Relaxed structures from a DFT study of gaseous SiMeCl; name: chloro(methyl)silicon

They can include metastable forms and fragments. An ion may have rearranged or come apart. Learned potentials proposed many of the starting structures.

The neutral form of SiMeCl (1 C, 1 Cl, 3 H and 1 Si atoms, singlet), relaxed in ωB97X-D3(BJ):
6
pbc="F F F"
Si -1.37 -0.461 0.02
C 0.362 0.103 -0.468
H 1.11 -0.557 -0.014
H 0.499 0.108 -1.552
H 0.55 1.11 -0.078
Cl -1.151 -0.304 2.091

The cation of SiMeCl (1 C, 1 Cl, 3 H and 1 Si atoms, charge +1, doublet), relaxed in ωB97X-D3(BJ):
6
pbc="F F F"
Si -1.196 -0.465 0.018
C 0.486 0.152 -0.441
H 1.208 -0.482 0.088
H 0.647 0.117 -1.518
H 0.555 1.18 -0.064
Cl -1.699 -0.501 1.917

The anion of SiMeCl (1 C, 1 Cl, 3 H and 1 Si atoms, charge -1, doublet), relaxed in ωB97X-D3(BJ):
6
pbc="F F F"
Si 0.189 1.213 0.876
C 0.235 -0.111 -0.547
H 0.881 0.256 -1.356
H -0.762 -0.296 -0.964
H 0.636 -1.07 -0.198
Cl -1.18 0.008 2.19
